Relaxed structures: P63/mmc Co(0001) on Fm-3m CaF2(111)

7 cells of Co(0001) on 3 of CaF2(111), with [5-4-10] along [1-21]; the film is strained by +1.9% and +1.9% in the plane and −2.1% along its normal. The learned potential PET-MAD placed the film on the substrate, for up to three pairs of terminations. DFT then relaxed up to 6 Å on each side of the interface, with the rest of the substrate held and the rest of the film rigid, and the same atoms of each slab alone.

The interface (Ca18Co42F36), relaxed in r2SCAN+rVV10:
96
Lattice="0 6.6465 0 -5.7561 -3.3233 0 0 0 43.2" pbc="T T F"
F -5.752 -3.321 6.977
F -3.833 0.002 6.977
F -1.914 3.325 6.977
Ca -5.754 1.106 7.786
Ca -1.917 1.106 7.786
Ca -3.835 4.429 7.786
F -5.752 -1.108 8.576
F -3.833 2.216 8.576
F -1.914 5.539 8.576
F -1.918 1.107 10.118
F -3.837 4.431 10.118
F 0 4.43 10.118
Ca -1.922 -1.108 10.902
Ca -3.841 2.215 10.902
Ca -0.004 2.215 10.902
F -3.837 -0.002 11.691
F -1.919 3.322 11.691
F 0 6.645 11.691
F -1.919 -1.108 13.262
F -3.837 2.216 13.262
F 0 2.215 13.262
Ca -3.837 0 14.045
Ca 0 0 14.045
Ca -1.919 3.323 14.045
F -3.837 -2.216 14.829
F -1.919 1.108 14.829
F 0 4.431 14.829
F -3.837 0 16.395
F 0 0 16.395
F -1.919 3.323 16.395
Ca -3.837 -2.216 17.179
Ca -1.919 1.108 17.179
Ca 0 4.431 17.179
F -1.919 -1.108 17.962
F -3.837 2.216 17.962
F 0 2.215 17.962
F -3.835 -2.214 19.514
F -5.755 1.11 19.515
F -1.917 1.108 19.515
Ca -5.754 -1.106 20.294
Ca -1.917 -1.107 20.291
Ca -3.835 2.216 20.295
F -5.748 -3.317 21.066
F -3.84 0.001 21.067
F -1.916 3.32 21.066
F -5.755 -1.099 22.626
F -3.828 2.211 22.619
F -1.912 5.539 22.593
Ca -5.751 -3.319 23.391
Ca -3.83 -0.004 23.396
Ca -1.913 3.329 23.394
F -1.921 1.068 24.142
F -3.801 4.434 24.128
F -0.015 4.471 24.147
Co -2.025 0.362 26.394
Co -2.896 4.588 26.437
Co -0.361 5.028 26.389
Co -5.31 -2.517 26.554
Co -4.507 -0.156 26.581
Co -3.677 2.22 26.555
Co -1.202 2.684 26.567
Co -3.098 -0.627 28.375
Co -0.667 -0.173 28.352
Co -4.793 1.286 28.411
Co -2.301 1.715 28.406
Co -3.922 3.652 28.413
Co -1.48 4.135 28.367
Co -5.589 -1.112 28.456
Co -5.331 -2.542 30.431
Co -4.493 -0.158 30.431
Co -2.029 0.318 30.432
Co -3.679 2.214 30.433
Co -1.219 2.701 30.43
Co -2.861 4.594 30.432
Co -0.393 5.062 30.432
Co -5.594 -1.107 32.379
Co -3.127 -0.632 32.379
Co -0.66 -0.157 32.379
Co -4.771 1.267 32.379
Co -2.304 1.742 32.379
Co -3.949 3.641 32.379
Co -1.482 4.115 32.379
Co -5.32 -2.531 34.34
Co -4.497 -0.157 34.34
Co -2.03 0.317 34.34
Co -3.675 2.216 34.34
Co -1.208 2.691 34.34
Co -2.853 4.59 34.34
Co -0.386 5.065 34.34
Co -5.594 -1.107 36.3
Co -3.127 -0.632 36.3
Co -0.66 -0.157 36.3
Co -4.771 1.267 36.3
Co -2.304 1.742 36.3
Co -3.949 3.641 36.3
Co -1.482 4.115 36.3

The strained slab of P63/mmc Co(0001) alone (Co42), relaxed in r2SCAN+rVV10:
42
Lattice="0 6.6465 0 -5.7561 -3.3233 0 0 0 23.04" pbc="T T F"
Co -5.321 -2.531 6.621
Co -4.499 -0.157 6.621
Co -2.032 0.317 6.621
Co -3.677 2.216 6.621
Co -1.21 2.691 6.621
Co -2.854 4.59 6.621
Co -0.388 5.065 6.621
Co -5.59 -1.108 8.519
Co -3.123 -0.633 8.519
Co -0.656 -0.158 8.519
Co -4.767 1.266 8.519
Co -2.3 1.741 8.519
Co -3.945 3.64 8.519
Co -1.478 4.114 8.519
Co -5.324 -2.533 10.556
Co -4.501 -0.159 10.556
Co -2.034 0.316 10.556
Co -3.679 2.215 10.556
Co -1.212 2.69 10.556
Co -2.857 4.589 10.556
Co -0.39 5.063 10.556
Co -5.591 -1.107 12.5
Co -3.124 -0.632 12.5
Co -0.657 -0.158 12.5
Co -4.769 1.267 12.5
Co -2.302 1.741 12.5
Co -3.946 3.64 12.5
Co -1.48 4.115 12.5
Co -5.317 -2.531 14.461
Co -4.495 -0.158 14.461
Co -2.028 0.317 14.461
Co -3.672 2.216 14.461
Co -1.205 2.691 14.461
Co -2.85 4.59 14.461
Co -0.383 5.065 14.461
Co -5.591 -1.107 16.421
Co -3.124 -0.632 16.421
Co -0.657 -0.158 16.421
Co -4.769 1.267 16.421
Co -2.302 1.741 16.421
Co -3.946 3.64 16.421
Co -1.48 4.115 16.421
